Relaxed structures from a DFT study of Zn on Rh's site at the 1/2⟨110⟩ edge dislocation in Rh (Fm-3m)

They can include metastable forms and reference structures, such as a clean host or a free molecule. Learned potentials proposed many of the starting structures, and made any amorphous part.

The defect in the perfect supercell (Rh287Zn), relaxed in PBEsol with the first 48 atoms held:
288
Lattice="21.3903 0 0 10.6951 19.6482 0 0 0 9.2623" pbc="T T T"
Rh 5.348 6.549 0
Rh 8.021 6.549 0
Rh 10.695 6.549 0
Rh 13.369 6.549 0
Rh 9.358 2.183 0.772
Rh 17.38 8.733 0.772
Rh 20.053 8.733 0.772
Rh 22.727 8.733 0.772
Rh 20.053 15.282 0.772
Rh 8.021 4.366 1.544
Rh 10.695 4.366 1.544
Rh 18.717 10.916 1.544
Rh 21.39 10.916 1.544
Rh 9.358 0 2.316
Rh 6.685 6.549 2.316
Rh 9.358 6.549 2.316
Rh 12.032 6.549 2.316
Rh 20.053 13.099 2.316
Rh 16.043 8.733 3.087
Rh 18.717 8.733 3.087
Rh 21.39 8.733 3.087
Rh 24.064 8.733 3.087
Rh 9.358 4.366 3.859
Rh 20.053 10.916 3.859
Rh 5.348 6.549 4.631
Rh 8.021 6.549 4.631
Rh 10.695 6.549 4.631
Rh 13.369 6.549 4.631
Rh 9.358 2.183 5.403
Rh 17.38 8.733 5.403
Rh 20.053 8.733 5.403
Rh 22.727 8.733 5.403
Rh 20.053 15.282 5.403
Rh 8.021 4.366 6.175
Rh 10.695 4.366 6.175
Rh 18.717 10.916 6.175
Rh 21.39 10.916 6.175
Rh 9.358 0 6.947
Rh 6.685 6.549 6.947
Rh 9.358 6.549 6.947
Rh 12.032 6.549 6.947
Rh 20.053 13.099 6.947
Rh 16.043 8.733 7.719
Rh 18.717 8.733 7.719
Rh 21.39 8.733 7.719
Rh 24.064 8.733 7.719
Rh 9.358 4.366 8.49
Rh 20.053 10.916 8.49
Rh 0.003 0.007 0.001
Rh 2.673 -0.001 0.001
Rh 5.348 0.001 0.001
Rh 8.021 -0.001 0
Rh 10.695 -0.001 0
Rh 13.368 0.002 0.001
Rh 16.043 -0.001 0.001
Rh 18.715 0.004 0.001
Rh 16.043 6.549 0
Rh 18.717 6.55 0
Rh 24.064 6.55 0.001
Rh 21.39 6.55 0.001
Rh 8.023 13.098 0
Rh 10.693 13.099 -0.001
Rh 16.042 13.099 0
Rh 18.717 13.099 0
Rh 21.39 13.099 0
Rh 24.064 13.099 0
Rh 26.739 13.1 -0.001
Rh 1.339 2.187 0.772
Rh 4.013 2.183 0.772
Rh 6.684 2.183 0.772
Rh 12.031 2.183 0.772
Rh 14.704 2.184 0.772
Rh 17.378 2.187 0.772
Rh 20.054 2.184 0.769
Rh 6.684 8.732 0.772
Rh 9.358 8.732 0.771
Rh 12.032 8.732 0.772
Rh 14.706 8.732 0.772
Rh 25.401 8.732 0.772
Rh 9.357 15.278 0.775
Rh 12.026 15.286 0.767
Rh 14.704 15.284 0.77
Rh 17.38 15.282 0.772
Rh 22.727 15.281 0.772
Rh 25.403 15.283 0.77
Rh 28.081 15.286 0.768
Rh 2.671 4.362 1.542
Rh 5.347 4.367 1.544
Rh 13.369 4.367 1.544
Rh 16.046 4.361 1.542
Rh 18.718 4.369 1.544
Rh 21.39 4.369 1.544
Rh 8.021 10.914 1.543
Rh 10.696 10.914 1.543
Rh 13.369 10.916 1.543
Rh 16.043 10.915 1.544
Rh 24.064 10.915 1.544
Rh 26.738 10.916 1.543
Rh 10.696 17.465 1.545
Rh 13.365 17.467 1.548
Rh 16.044 17.465 1.546
Rh 18.717 17.465 1.544
Rh 21.39 17.465 1.544
Rh 24.063 17.465 1.546
Rh 26.741 17.467 1.549
Rh 29.409 17.465 1.546
Rh 1.338 0.001 2.313
Rh 4.011 0 2.315
Rh 6.685 0 2.316
Rh 12.031 0.001 2.316
Rh 14.706 0.001 2.315
Rh 17.378 0.002 2.313
Rh 4.01 6.549 2.316
Rh 14.707 6.548 2.316
Rh 17.38 6.549 2.316
Rh 20.054 6.549 2.317
Rh 22.728 6.549 2.316
Rh 9.358 13.096 2.318
Rh 12.031 13.1 2.315
Rh 14.706 13.099 2.315
Rh 17.38 13.099 2.315
Rh 22.727 13.099 2.315
Rh 25.401 13.099 2.315
Rh 28.076 13.101 2.315
Rh 30.749 19.643 2.309
Rh 2.675 2.183 3.09
Rh 5.348 2.183 3.088
Rh 8.022 2.183 3.088
Rh 10.695 2.183 3.088
Rh 13.368 2.183 3.088
Rh 16.042 2.183 3.09
Rh 18.716 2.183 3.084
Rh 21.391 2.183 3.084
Rh 5.348 8.733 3.088
Rh 8.022 8.733 3.087
Rh 10.695 8.732 3.087
Rh 13.369 8.733 3.088
Rh 10.694 15.284 3.089
Rh 13.369 15.281 3.085
Rh 16.043 15.281 3.087
Rh 18.717 15.282 3.087
Rh 21.39 15.281 3.087
Rh 24.064 15.281 3.087
Rh 26.738 15.282 3.086
Rh 29.414 15.283 3.09
Rh 4.011 4.366 3.859
Rh 6.684 4.366 3.86
Rh 12.032 4.366 3.86
Rh 14.706 4.366 3.859
Rh 17.38 4.367 3.86
Rh 20.054 4.36 3.863
Rh 22.728 4.367 3.86
Rh 6.683 10.915 3.858
Rh 9.358 10.922 3.855
Rh 12.032 10.915 3.858
Rh 14.706 10.916 3.859
Rh 17.38 10.916 3.859
Rh 22.727 10.916 3.859
Rh 25.401 10.916 3.86
Rh 12.036 17.465 3.86
Rh 14.71 17.465 3.859
Rh 17.38 17.465 3.859
Rh 20.053 17.465 3.859
Rh 22.726 17.465 3.86
Rh 25.397 17.465 3.859
Rh 28.071 17.465 3.858
Rh 30.749 17.465 3.859
Rh -0.001 -0.001 4.628
Rh 2.674 0 4.633
Rh 5.348 0.001 4.632
Rh 8.021 0 4.631
Rh 10.695 0 4.632
Rh 13.369 0.001 4.631
Rh 16.043 0.001 4.633
Rh 18.718 -0.002 4.628
Rh 16.043 6.549 4.631
Rh 18.717 6.55 4.631
Rh 21.39 6.55 4.632
Rh 24.064 6.549 4.631
Rh 8.021 13.099 4.634
Rh 10.696 13.099 4.634
Rh 13.37 13.099 4.629
Rh 16.043 13.099 4.631
Rh 18.716 13.099 4.631
Rh 21.39 13.099 4.631
Rh 24.063 13.099 4.631
Rh 26.736 13.099 4.629
Rh 1.336 2.182 5.403
Rh 4.01 2.183 5.404
Rh 6.684 2.183 5.404
Rh 12.032 2.183 5.404
Rh 14.706 2.183 5.404
Rh 17.381 2.182 5.403
Rh 20.054 2.186 5.4
Rh 6.684 8.733 5.403
Rh 9.358 8.733 5.402
Rh 12.032 8.732 5.403
Rh 14.705 8.734 5.403
Rh 25.401 8.733 5.403
Rh 9.358 15.287 5.408
Rh 12.034 15.28 5.405
Rh 14.706 15.281 5.404
Rh 17.38 15.281 5.403
Rh 22.727 15.282 5.403
Rh 25.401 15.282 5.404
Rh 28.074 15.281 5.405
Rh 2.674 4.366 6.176
Rh 5.347 4.367 6.175
Rh 13.369 4.367 6.175
Rh 16.043 4.366 6.176
Rh 18.716 4.368 6.175
Rh 21.391 4.369 6.175
Rh 8.022 10.913 6.174
Rh 10.694 10.913 6.174
Rh 13.366 10.921 6.177
Rh 16.043 10.915 6.175
Rh 24.064 10.915 6.175
Rh 26.741 10.921 6.177
Rh 10.698 17.465 6.171
Rh 13.366 17.463 6.169
Rh 16.044 17.465 6.172
Rh 18.717 17.465 6.175
Rh 21.39 17.465 6.175
Rh 24.063 17.465 6.173
Rh 26.742 17.463 6.17
Rh 29.411 17.465 6.172
Rh 4.009 -0.001 6.948
Rh 6.685 0.001 6.947
Rh 12.032 0 6.947
Rh 14.708 -0.002 6.948
Rh 20.054 0.004 6.942
Rh 4.011 6.55 6.947
Rh 14.706 6.551 6.947
Rh 17.379 6.55 6.946
Rh 20.053 6.55 6.947
Rh 22.727 6.55 6.947
Rh 9.358 13.098 6.949
Rh 12.034 13.095 6.946
Rh 14.708 13.098 6.946
Rh 17.38 13.099 6.946
Rh 22.727 13.099 6.946
Rh 25.399 13.098 6.946
Rh 28.073 13.095 6.946
Rh 12.026 19.644 6.95
Rh 28.081 19.644 6.95
Rh 2.673 2.182 7.719
Rh 5.348 2.183 7.719
Rh 8.022 2.183 7.719
Rh 10.695 2.183 7.719
Rh 13.369 2.183 7.718
Rh 16.044 2.182 7.719
Rh 18.719 2.183 7.718
Rh 21.389 2.184 7.718
Rh 5.347 8.733 7.718
Rh 8.022 8.732 7.718
Rh 10.695 8.732 7.718
Rh 13.369 8.733 7.718
Rh 10.698 15.278 7.717
Rh 13.369 15.282 7.716
Rh 16.044 15.28 7.718
Rh 18.716 15.283 7.719
Rh 21.39 15.283 7.719
Rh 24.064 15.281 7.718
Rh 26.739 15.283 7.717
Rh 29.409 15.276 7.717
Rh 4.011 4.366 8.49
Rh 6.684 4.366 8.49
Rh 12.032 4.366 8.491
Rh 14.705 4.367 8.49
Rh 17.38 4.368 8.489
Rh 20.054 4.365 8.49
Rh 22.727 4.369 8.49
Rh 6.684 10.914 8.491
Rh 9.358 10.917 8.49
Rh 12.032 10.913 8.491
Rh 14.706 10.915 8.491
Rh 17.38 10.916 8.49
Rh 22.727 10.916 8.491
Rh 25.4 10.916 8.491
Rh 12.039 17.464 8.489
Rh 14.709 17.465 8.489
Rh 17.371 17.465 8.491
Rh 20.053 17.465 8.491
Rh 22.736 17.465 8.49
Rh 25.398 17.465 8.491
Rh 28.068 17.466 8.491
Zn 30.749 17.465 8.49
Rh 13.367 13.1 9.261
